Relaxed point defects in Be2GaPN4 (I-4)

Each is one defect in a periodic cell, named by the atoms that it adds and removes. Nearby atoms may have rearranged, and its site needn't be the most stable one. Unless it was free, the lattice is the bulk crystal's, which may come from another functional.

Li in place of one Be atom (Be23Ga12LiN48P12, charge -1), loosely relaxed in r2SCAN:
96
Lattice="-6.1451 -6.1451 -4.0971 6.1451 -6.1451 -4.0971 4.0967 -4.0967 8.1943" pbc="T T T"
Be -0.016 -10.255 -6.129
N 1.165 -11.261 -5.191
N -1.163 -9.209 -5.186
N 2.941 -9.229 -5.208
Ga 0.002 -12.29 -4.099
Be 2.051 -10.24 -4.099
Ga 0 -8.185 -4.095
Ga 4.109 -8.172 -4.107
Be -2.06 -6.148 -4.098
N -1.03 -11.134 -2.986
N 3.066 -11.126 -2.984
N 1.033 -9.341 -2.986
N 5.13 -9.334 -2.985
N -1.031 -7.033 -2.984
N 3.07 -7.029 -2.979
N -3.076 -5.265 -2.982
N 1.038 -5.251 -2.996
N -5.078 -7.115 -2.885
N 5.072 -5.175 -2.883
Be 2.059 -12.298 -2.051
P 4.101 -10.233 -2.053
Be 2.056 -8.182 -2.052
P 0.003 -6.135 -2.053
Be -2.054 -4.101 -2.069
P 0.004 -10.242 -2.05
Be -2.051 -8.189 -2.039
Be 6.158 -8.18 -2.033
P -4.096 -6.173 -2.028
P 4.088 -6.115 -2.026
Be 2.043 -4.088 -2.04
N 3.214 -13.314 -1.123
N 0.902 -11.277 -1.117
N 4.984 -11.271 -1.111
N -0.891 -9.211 -1.114
N 3.204 -9.206 -1.113
N -3.167 -7.172 -1.08
N 0.894 -7.172 -1.117
N 4.975 -7.17 -1.091
N -0.889 -5.098 -1.122
N 3.161 -5.109 -1.076
N 0.882 -3.072 -1.122
Ga 2.069 -14.352 0.002
Be 4.094 -12.302 -0.003
Ga 2.055 -10.246 -0.007
Ga 6.142 -10.25 -0.001
Be -4.079 -8.193 0.003
Be 0 -8.183 -0.009
Be 4.096 -8.187 0.002
Ga -2.036 -6.117 -0.002
Ga 2.03 -6.146 0.018
Be 0.001 -4.083 -0.005
Be 4.08 -4.09 0.009
Ga 2.026 -2.033 0.004
N 1.017 -13.182 1.106
N 5.106 -13.2 1.112
N 3.076 -11.403 1.109
N 7.16 -11.414 1.091
N -3.069 -9.079 1.096
N 1.03 -9.085 1.084
N 5.115 -9.092 1.11
N -1.006 -7.262 1.082
N 3.079 -7.298 1.114
N 7.181 -7.301 1.108
N 1.006 -4.984 1.121
N 3.075 -3.199 1.118
P 6.143 -12.304 2.042
Be 4.095 -10.25 2.042
Be 8.21 -10.26 2.026
Be -0.014 -10.23 2.027
P -2.016 -8.19 2.025
P 2.046 -8.2 2.043
P 6.156 -8.2 2.045
Be -0.003 -6.145 2.045
Be 4.099 -6.144 2.047
P 2.038 -12.292 2.055
P 2.047 -4.094 2.055
N -1.077 -9.176 2.881
N 1.139 -11.252 2.98
N 5.252 -11.261 2.981
N 2.941 -9.24 2.974
N 7.052 -9.231 2.978
N 1.154 -7.169 2.979
N 5.256 -7.168 2.976
N 2.946 -5.134 2.981
N 1.158 -3.076 3.007
Be 6.157 -10.244 4.094
Ga -0.014 -8.216 4.09
Ga 4.103 -8.21 4.074
Be 2.046 -6.163 4.085
Be 6.144 -6.15 4.094
Ga 4.097 -4.097 4.095
N 3.062 -7.079 5.166
N 5.122 -5.266 5.183
P 4.069 -6.154 6.115
N 3.127 -5.172 6.972
Li 4.093 -4.098 8.191

Li in place of one Be atom (Be23Ga12LiN48P12, charge +1), loosely relaxed in r2SCAN:
96
Lattice="-6.1451 -6.1451 -4.0971 6.1451 -6.1451 -4.0971 4.0967 -4.0967 8.1943" pbc="T T T"
N 0.622 -12.884 -6.858
Be 0.092 -10.205 -6.032
N -1.133 -9.231 -5.193
N 2.955 -9.229 -5.209
N 1.166 -11.16 -5.05
Be -2.035 -10.224 -4.093
Ga 0.012 -8.177 -4.072
Ga 4.13 -8.198 -4.131
Be 2.084 -6.163 -4.081
Ga -0.002 -12.285 -4.013
Be 2.071 -10.184 -4.023
N -1.05 -11.108 -2.961
N 3.065 -11.131 -2.969
N 5.125 -9.339 -2.976
N -1.047 -7.02 -2.988
N 3.139 -7.049 -2.965
N 1.054 -5.259 -2.995
N -3.15 -5.249 -2.994
N 1.039 -9.313 -2.945
N 5.498 -5.537 -2.756
Be -2.076 -8.153 -2.067
P 0.002 -6.131 -2.058
Be -2.05 -4.082 -2.08
Be 2.081 -4.136 -2.079
Be 2.05 -12.286 -2.041
P -0.002 -10.218 -2.03
P 4.099 -10.246 -2.035
Be 2.053 -8.198 -2.019
P -4.165 -6.004 -1.953
Be 6.049 -8.219 -1.944
P 4.15 -6.279 -1.934
N -3.292 -7.141 -1.151
N 3.252 -13.325 -1.116
N 0.891 -11.275 -1.111
N 5.001 -11.279 -1.114
N -0.911 -9.182 -1.119
N 3.207 -9.223 -1.092
N 0.907 -7.153 -1.122
N -0.91 -5.093 -1.144
N 3.278 -5.135 -1.129
N 0.863 -3.084 -1.141
N 4.974 -7.268 -0.946
Ga 1.999 -2.045 -0.079
Ga 2.123 -14.37 -0.049
Be 4.115 -12.299 0.004
Ga 2.054 -10.255 -0.002
Ga 6.135 -10.251 0.002
Ga -2.047 -10.241 -0.02
Be 0.001 -8.167 -0.027
Be 8.176 -8.186 -0.004
Ga -2.077 -6.102 -0.041
Ga 2.06 -6.147 0.005
Be -0.016 -4.093 -0.013
Be 4.08 -8.247 0.088
N -1.027 -7.235 1.028
N 1.078 -13.259 1.106
N 5.112 -13.2 1.128
N 3.081 -11.41 1.117
N 7.159 -11.414 1.075
N -3.073 -9.067 1.066
N 1.031 -9.078 1.064
N 3.083 -7.296 1.128
N 7.191 -7.312 1.138
N 1.018 -4.973 1.079
N 3.027 -3.133 1.095
N 5.128 -9.129 1.16
Be 8.198 -10.279 1.989
Be 0.006 -10.218 1.974
P -2.003 -8.177 1.971
P 2.035 -8.197 2.036
Be -0.006 -6.135 2.013
P 2.02 -4.076 2.039
P 2.069 -12.31 2.052
P 6.157 -12.296 2.05
Be 4.1 -10.262 2.067
P 6.166 -8.217 2.068
Be 4.085 -6.141 2.056
N -1.037 -9.148 2.809
N 1.132 -11.261 2.963
N 5.267 -11.269 3.003
N 7.088 -9.263 3.001
N 2.916 -9.245 2.975
N 1.143 -7.153 2.954
N 5.266 -7.185 2.985
N 2.927 -5.102 2.961
N 1.124 -3.043 2.975
Li -2.044 -10.24 3.777
Be 2.019 -10.24 4.095
Ga -0.028 -8.172 4.05
Ga 4.103 -8.237 4.058
Be 2.034 -6.157 4.057
Be 6.151 -6.172 4.068
N 3.057 -7.097 5.125
N 5.13 -5.289 5.156
P 4.056 -6.175 6.063
N 3.104 -5.2 6.913

Li in place of one Be atom (Be23Ga12LiN48P12, atomic moments summing to 0.8 μB), loosely relaxed in r2SCAN:
96
Lattice="-6.1451 -6.1451 -4.0971 6.1451 -6.1451 -4.0971 4.0967 -4.0967 8.1943" pbc="T T T"
Be -0.017 -10.248 -6.122
N 1.174 -11.255 -5.195
N -1.161 -9.206 -5.189
N 2.96 -9.217 -5.213
Ga 0.002 -12.282 -4.105
Be 2.057 -10.235 -4.096
Ga -4.104 -8.18 -4.086
Ga 0.002 -8.185 -4.095
Ga 4.113 -8.162 -4.087
Be -2.055 -6.151 -4.1
Li 6.141 -6.145 -4.054
N -1.028 -11.134 -2.988
N 3.072 -11.127 -2.986
N 1.04 -9.338 -2.99
N 5.135 -9.329 -2.987
N -1.028 -7.032 -2.987
N 3.074 -7.019 -2.983
N -3.069 -5.263 -2.984
N 1.037 -5.247 -2.997
N -5.074 -7.113 -2.889
N 5.073 -5.165 -2.889
Be 2.05 -12.29 -2.06
P 0.007 -10.24 -2.06
P 4.101 -10.229 -2.053
Be 2.056 -8.182 -2.054
P 0.007 -6.139 -2.055
Be -2.045 -4.102 -2.065
Be -2.046 -8.187 -2.042
Be 6.16 -8.178 -2.027
P -4.09 -6.172 -2.028
P 4.092 -6.108 -2.024
Be 2.051 -4.091 -2.044
N 3.215 -13.322 -1.123
N 0.904 -11.275 -1.125
N 4.986 -11.271 -1.116
N -0.887 -9.21 -1.121
N 3.207 -9.201 -1.117
N -3.161 -7.169 -1.08
N 0.898 -7.172 -1.119
N 4.977 -7.165 -1.094
N -0.881 -5.096 -1.12
N 3.162 -5.107 -1.077
N 0.886 -3.063 -1.121
Be 0.009 -12.298 -0.023
Be 4.097 -12.297 -0.005
Ga 2.062 -10.249 -0.016
Ga 6.137 -10.241 -0.007
Be -4.089 -8.186 -0.012
Be 0.006 -8.191 -0.023
Be 4.096 -8.185 -0.001
Ga -2.034 -6.113 -0.007
Ga 2.032 -6.144 0.014
Be 0.002 -4.082 -0.003
Be 4.085 -4.091 0.008
N 1.014 -13.18 1.103
N 5.108 -13.2 1.112
N 3.081 -11.401 1.106
N 7.164 -11.408 1.085
N -3.078 -9.081 1.077
N 1.027 -9.091 1.081
N 5.113 -9.089 1.108
N -1 -7.275 1.086
N 3.074 -7.299 1.113
N 7.182 -7.296 1.102
N 1.004 -4.987 1.117
N 3.08 -3.203 1.116
P 2.043 -12.293 2.048
P 6.144 -12.294 2.039
Be 0.011 -10.263 2.001
Be 4.099 -10.248 2.037
Be 8.185 -10.228 2
P -2.051 -8.173 1.991
P 2.048 -8.206 2.036
P 6.154 -8.194 2.036
Be -0.006 -6.137 2.046
Be 4.098 -6.144 2.039
P 2.045 -4.093 2.047
N -1.076 -9.19 2.837
N 1.141 -11.255 2.975
N 5.256 -11.26 2.978
N 2.938 -9.239 2.974
N 7.051 -9.227 2.971
N 1.139 -7.179 2.975
N 5.255 -7.165 2.971
N 2.939 -5.14 2.975
N 1.157 -3.075 3.002
Be 6.156 -10.239 4.09
Ga -0.015 -8.221 4.107
Ga 4.109 -8.214 4.066
Ga 8.202 -8.204 4.103
Be 2.041 -6.16 4.078
Ga 4.096 -4.098 4.069
N 3.064 -7.066 5.169
N 5.13 -5.261 5.165
P 4.107 -6.167 6.087
N 3.127 -5.15 6.929
